Relaxed surfaces of Ca2PbO4 (Pbam)

Miller indices refer to the conventional cell with roughly a = 5.8 Å, b = 9.8 Å, c = 3.4 Å. A slab's termination, or an adsorbate's site, needn't be the most stable one. Unless it was free, the lattice is the bulk crystal's, which may come from another functional.

A (010) slab with H added as an adsorbate (8 Ca, 1 H, 16 O and 4 Pb atoms), relaxed in r2SCAN with the first 10 atoms held:
29
Lattice="3.3869 5.8327 0 -3.3869 5.8327 0 0 0 23.8335" pbc="T T F"
O -1.698 6.924 6.368
O 1.69 6.924 6.368
Ca -0.003 2.388 6.706
Ca -0.003 8.22 6.705
O -0.003 4.383 7.745
O -0.002 10.215 7.746
Pb -1.696 5.801 8.152
Pb 1.691 5.8 8.151
O -0.002 1.347 8.802
O -0.002 7.179 8.802
Ca -0.004 3.369 10.1
O -1.705 4.991 10.133
O 1.693 4.991 10.132
Ca -0.004 9.165 10.052
Ca -0.004 0.441 11.135
Ca -0.002 6.306 11.278
O -1.734 7.935 11.265
O 1.723 7.935 11.258
O -0.002 4.363 12.594
O -0.002 10.349 12.688
Pb -1.741 3.058 13.218
Pb 1.742 3.059 13.222
O 0.002 7.421 13.593
O 0.006 1.707 14.352
Ca 0.003 5.463 14.699
Ca 0.01 11.139 14.913
H -0.011 2.358 15.077
O -1.624 4.104 15.122
O 1.638 4.11 15.117

A (010) slab with H added as an adsorbate (8 Ca, 1 H, 16 O and 4 Pb atoms), relaxed in r2SCAN with the first 10 atoms held:
29
Lattice="3.3869 5.8327 0 -3.3869 5.8327 0 0 0 23.8335" pbc="T T F"
O -1.698 6.924 6.368
O 1.69 6.924 6.368
Ca -0.003 2.388 6.706
Ca -0.003 8.22 6.705
O -0.003 4.383 7.745
O -0.002 10.215 7.746
Pb -1.696 5.801 8.152
Pb 1.691 5.8 8.151
O -0.002 1.347 8.802
O -0.002 7.179 8.802
Ca -0.002 3.341 10.075
O -1.695 4.999 10.128
O 1.688 4.996 10.126
Ca -0.003 9.177 10.08
Ca 0.01 0.442 11.246
Ca -0.012 6.276 11.242
O 1.692 7.905 11.175
O -1.696 7.959 11.217
O -0.015 4.322 12.63
O 0.001 10.147 12.606
Pb 1.694 8.671 13.147
Pb 1.692 2.921 13.212
O 0.078 1.447 13.584
O -0.067 7.29 13.594
Ca -0.007 5.367 14.711
Ca 0.022 11.191 14.69
O 1.699 4.061 15.007
O -1.691 4.989 16.064
H -1.703 4.431 16.841

A (010) slab (8 Ca, 16 O and 4 Pb atoms), relaxed in r2SCAN with the first 10 atoms held:
28
Lattice="3.3869 5.8327 0 -3.3869 5.8327 0 0 0 23.8335" pbc="T T F"
O -1.698 6.924 6.368
O 1.69 6.924 6.368
Ca -0.003 2.388 6.706
Ca -0.003 8.22 6.705
O -0.003 4.383 7.745
O -0.002 10.215 7.746
Pb -1.696 5.801 8.152
Pb 1.691 5.8 8.151
O -0.002 1.347 8.802
O -0.002 7.179 8.802
Ca -0.002 3.341 10.092
O -1.695 4.993 10.119
O 1.691 4.994 10.118
Ca -0.002 9.173 10.092
Ca -0.002 0.424 11.239
Ca -0.002 6.257 11.239
O -1.695 7.909 11.215
O 1.692 7.909 11.215
O -0.002 4.262 12.531
O -0.002 10.095 12.531
Pb -1.695 8.715 13.181
Pb 1.692 8.716 13.181
O -0.001 1.467 13.589
O -0.002 7.299 13.589
Ca -0.002 5.303 14.624
Ca -0.003 11.135 14.624
O -1.696 4.006 14.965
O 1.691 4.007 14.964
